Relaxed structures: Fm-3m Ca(110) on P63/mmc CaIn2P2(10-10)

3 cells of Ca(110) on 1 of CaIn2P2(10-10), with [1-10] along [1-210]; the film is strained by +4.5% and +2.7% in the plane and −1.3% along its normal. The learned potential PET-MAD placed the film on the substrate, for up to three pairs of terminations. DFT then relaxed up to 6 Å on each side of the interface, with the rest of the substrate held and the rest of the film rigid, and the same atoms of each slab alone.

The interface (32 Ca, 28 In and 28 P atoms), relaxed in r2SCAN+rVV10:
88
Lattice="4.0356 0 0 0 17.422 0 0 0 50.4" pbc="T T F"
In 4.032 11.68 7.666
In 0 14.463 7.651
P 2.017 15.808 8.342
P 2.015 10.34 8.353
Ca 4.033 0.169 9.686
Ca 4.033 8.543 9.686
P 2.014 1.776 10.714
P 2.016 6.936 10.709
In 2.015 11.673 10.735
In 2.017 14.475 10.728
In 4.032 2.977 11.803
In 4.035 5.742 11.8
P 4.033 10.515 11.88
P 4.034 15.623 11.879
Ca 2.016 0.076 13.046
Ca 2.015 8.633 13.043
P 0 1.789 14.222
P 0 6.922 14.222
In 0 11.677 14.222
In 0 14.456 14.222
In 2.018 2.966 15.387
In 2.018 5.745 15.387
P 2.018 10.5 15.387
P 2.018 15.633 15.387
Ca 0 0 16.552
Ca 0 8.711 16.552
P 2.018 1.789 17.717
P 2.018 6.922 17.717
In 2.018 11.677 17.717
In 2.018 14.456 17.717
In 0 2.966 18.882
In 0 5.745 18.882
P 0 10.5 18.882
P 0 15.633 18.882
Ca 2.018 0 20.047
Ca 2.018 8.711 20.047
P 0 1.789 21.212
P 0 6.922 21.212
In 0 11.677 21.212
In 0 14.456 21.212
In 2.018 2.966 22.376
In 2.018 5.745 22.376
P 2.018 10.5 22.376
P 2.018 15.633 22.376
Ca 0 0 23.541
Ca 0 8.711 23.541
P 2.018 1.789 24.706
P 2.018 6.922 24.706
In 2.018 11.677 24.706
In 2.018 14.456 24.706
In 0 2.966 25.871
In 0 5.745 25.871
P 0 10.5 25.871
P 0 15.633 25.871
Ca 2.017 17.386 26.991
Ca 2.018 8.708 27.07
P 4.035 1.831 28.148
In 0 11.594 28.221
In 4.034 14.436 28.21
P 0.001 6.859 28.256
In 2.017 2.908 29.404
In 2.019 5.789 29.527
P 2.018 10.501 29.486
P 2.016 15.486 29.524
Ca 4.033 0.013 30.19
Ca 0.001 8.642 30.543
Ca 2.014 12.942 30.988
P 2.014 1.448 31.624
P 2.019 7.022 31.869
Ca 2.018 4.142 32.495
Ca 2.012 16.156 32.607
In 4.03 1.331 33.482
In 4.035 6.538 33.642
Ca 4.008 9.787 34.599
Ca 4.024 14.009 34.794
Ca 0.008 3.78 35.475
Ca 2.001 0.351 36.285
Ca 2.004 6.842 36.377
Ca 1.992 11.847 37.116
Ca 3.994 3.302 38.772
Ca 3.994 9.11 38.772
Ca 3.994 14.917 38.772
Ca 1.969 0.392 40.701
Ca 1.969 6.199 40.701
Ca 1.969 12.006 40.701
Ca 3.978 3.297 42.508
Ca 3.978 9.105 42.508
Ca 3.978 14.912 42.508

The slab of P63/mmc CaIn2P2(10-10) alone (14 Ca, 28 In and 28 P atoms), relaxed in r2SCAN+rVV10:
70
Lattice="4.0356 0 0 0 17.422 0 0 0 38.4" pbc="T T F"
In 4.032 11.68 6.808
In 0 14.463 6.793
P 2.015 10.34 7.495
P 2.017 15.808 7.484
Ca 4.033 0.169 8.828
Ca 4.033 8.543 8.829
P 2.014 1.776 9.856
P 2.016 6.936 9.851
In 2.015 11.673 9.877
In 2.017 14.475 9.87
In 4.032 2.977 10.945
In 4.035 5.742 10.942
P 4.033 10.515 11.022
P 4.034 15.623 11.021
Ca 2.016 0.076 12.188
Ca 2.015 8.633 12.185
P 0 1.789 13.364
P 0 6.922 13.364
In 0 11.677 13.364
In 0 14.456 13.364
In 2.018 2.966 14.529
In 2.018 5.745 14.529
P 2.018 10.5 14.529
P 2.018 15.633 14.529
Ca 0 0 15.694
Ca 0 8.711 15.694
P 2.018 1.789 16.859
P 2.018 6.922 16.859
In 2.018 11.677 16.859
In 2.018 14.456 16.859
In 0 2.966 18.024
In 0 5.745 18.024
P 0 10.5 18.024
P 0 15.633 18.024
Ca 2.018 0 19.189
Ca 2.018 8.711 19.189
P 0 1.789 20.354
P 0 6.922 20.354
In 0 11.677 20.354
In 0 14.456 20.354
In 2.018 2.966 21.519
In 2.018 5.745 21.519
P 2.018 10.5 21.519
P 2.018 15.633 21.519
Ca 0 0 22.683
Ca 0 8.711 22.683
P 2.018 1.789 23.849
P 2.018 6.922 23.849
In 2.018 11.677 23.849
In 2.018 14.456 23.849
In 0 2.966 25.014
In 0 5.745 25.014
P 0 10.5 25.014
P 0 15.633 25.014
Ca 2.018 8.804 26.182
Ca 2.018 17.328 26.182
P 0 1.804 27.377
P 0 6.907 27.377
In 0 11.677 27.414
In 0 14.457 27.415
In 2.018 2.942 28.523
In 2.018 5.769 28.524
P 2.018 10.501 28.526
P 2.018 15.632 28.526
Ca 0.001 8.904 29.536
Ca 0 17.23 29.536
P 2.018 1.582 30.918
P 2.019 7.129 30.918
In 0 2.979 31.453
In 0.001 5.733 31.454

The strained slab of Fm-3m Ca(110) alone (18 Ca atoms), relaxed in r2SCAN+rVV10:
18
Lattice="4.0356 0 0 0 17.422 0 0 0 22.4" pbc="T T F"
Ca 1.963 0.738 6.513
Ca 1.962 6.526 6.502
Ca 1.96 12.345 6.51
Ca 3.991 3.635 8.324
Ca 3.993 9.442 8.292
Ca 3.995 15.244 8.304
Ca 1.99 0.724 10.23
Ca 1.99 6.54 10.23
Ca 2 12.336 10.223
Ca 4.01 3.629 12.162
Ca 4.01 9.436 12.162
Ca 4.01 15.243 12.162
Ca 1.985 0.718 14.091
Ca 1.985 6.525 14.091
Ca 1.985 12.333 14.091
Ca 3.994 3.624 15.898
Ca 3.994 9.431 15.898
Ca 3.994 15.238 15.898
